Relaxed crystal structures

ScInS2 (P63/mmc), relaxed in r2SCAN:
{"group": "P6_3/mmc", "cell": {"a": 3.738, "c": 14.89}, "sites": [["Sc", "2a", 0, 0, 0], ["In", "2d", "1/3", "2/3", 0.75], ["S", "4f", "1/3", "2/3", 0.0967]]}

LiTaIrIn (F-43m), relaxed in r2SCAN:
{"group": "F-43m", "cell": {"a": 6.317}, "sites": [["Ta", "4a", 0, 0, 0], ["In", "4b", 0.5, 0.5, 0.5], ["Ir", "4c", 0.25, 0.25, 0.25], ["Li", "4d", 0.75, 0.75, 0.75]]}

LiZrPtIn (F-43m), relaxed in r2SCAN:
{"group": "F-43m", "cell": {"a": 6.508}, "sites": [["Zr", "4a", 0, 0, 0], ["In", "4b", 0.5, 0.5, 0.5], ["Pt", "4c", 0.25, 0.25, 0.25], ["Li", "4d", 0.75, 0.75, 0.75]]}

LiThPtIn (F-43m), relaxed in r2SCAN:
{"group": "F-43m", "cell": {"a": 6.913}, "sites": [["Th", "4a", 0, 0, 0], ["In", "4b", 0.5, 0.5, 0.5], ["Pt", "4c", 0.25, 0.25, 0.25], ["Li", "4d", 0.75, 0.75, 0.75]]}

LiZrNiIn (F-43m), relaxed in r2SCAN:
{"group": "F-43m", "cell": {"a": 6.314}, "sites": [["Zr", "4a", 0, 0, 0], ["In", "4b", 0.5, 0.5, 0.5], ["Ni", "4c", 0.25, 0.25, 0.25], ["Li", "4d", 0.75, 0.75, 0.75]]}
